Relaxed surfaces of NiFe3 (Pm-3m)

Miller indices refer to the conventional cell with roughly a = 3.6 Å. A slab's termination, or an adsorbate's site, needn't be the most stable one. Unless it was free, the lattice is the bulk crystal's, which may come from another functional.

A (221) slab (54 Fe and 18 Ni atoms, net moment 168.6 μB), relaxed in r2SCAN:
72
Lattice="5.09 0 0 0 15.27 0 0 0 24.9376" pbc="T T F"
Fe 0 14.346 7.201
Ni 2.545 14.243 7.368
Fe 1.262 4.533 7.809
Fe 3.828 4.533 7.809
Fe 1.244 12.191 7.834
Fe 3.846 12.191 7.834
Fe 0 2.379 8.192
Ni 2.545 2.45 8.307
Fe 2.545 10.075 8.288
Ni 0 10.107 8.376
Fe 1.272 7.982 8.706
Fe 3.818 7.982 8.706
Fe 1.263 0.432 8.864
Fe 3.827 0.432 8.864
Ni 2.545 5.963 9.298
Fe 0 5.948 9.43
Ni 0 13.602 9.557
Fe 2.545 13.61 9.637
Fe 1.264 3.778 10.047
Fe 3.826 3.778 10.047
Fe 1.272 11.459 10.157
Fe 3.818 11.459 10.157
Fe 0 9.263 10.612
Ni 2.545 9.31 10.58
Fe 2.545 1.642 10.693
Ni 0 1.678 10.673
Fe 1.279 7.199 11.155
Fe 3.811 7.199 11.155
Fe 1.268 14.88 11.359
Fe 3.822 14.88 11.359
Ni 0 5.092 11.808
Fe 2.545 5.112 11.791
Ni 2.545 12.747 11.969
Fe 0 12.788 11.975
Fe 1.273 2.969 12.469
Fe 3.818 2.969 12.469
Fe 1.273 10.604 12.469
Fe 3.818 10.604 12.469
Fe 2.545 8.42 12.963
Ni 0 8.461 12.968
Fe 0 0.826 13.147
Ni 2.545 0.847 13.13
Fe 1.277 6.328 13.579
Fe 3.813 6.328 13.579
Fe 1.266 14.01 13.783
Fe 3.824 14.01 13.783
Fe 0 4.296 14.245
Ni 2.545 4.26 14.265
Fe 2.545 11.946 14.325
Ni 0 11.898 14.358
Fe 1.273 9.75 14.781
Fe 3.817 9.75 14.781
Fe 1.281 2.16 14.891
Fe 3.809 2.16 14.891
Fe 0 7.598 15.3
Ni 2.545 7.607 15.381
Fe 2.545 15.26 15.508
Ni 0 15.246 15.639
Fe 1.282 5.507 16.073
Fe 3.808 5.507 16.073
Fe 1.273 13.226 16.231
Fe 3.817 13.226 16.231
Ni 0 3.489 16.63
Fe 0 11.134 16.65
Ni 2.545 11.101 16.561
Fe 2.545 3.559 16.746
Fe 1.283 1.405 17.128
Fe 3.807 1.405 17.128
Fe 1.301 9.018 17.104
Fe 3.789 9.018 17.104
Ni 0 6.965 17.57
Fe 2.545 6.862 17.736
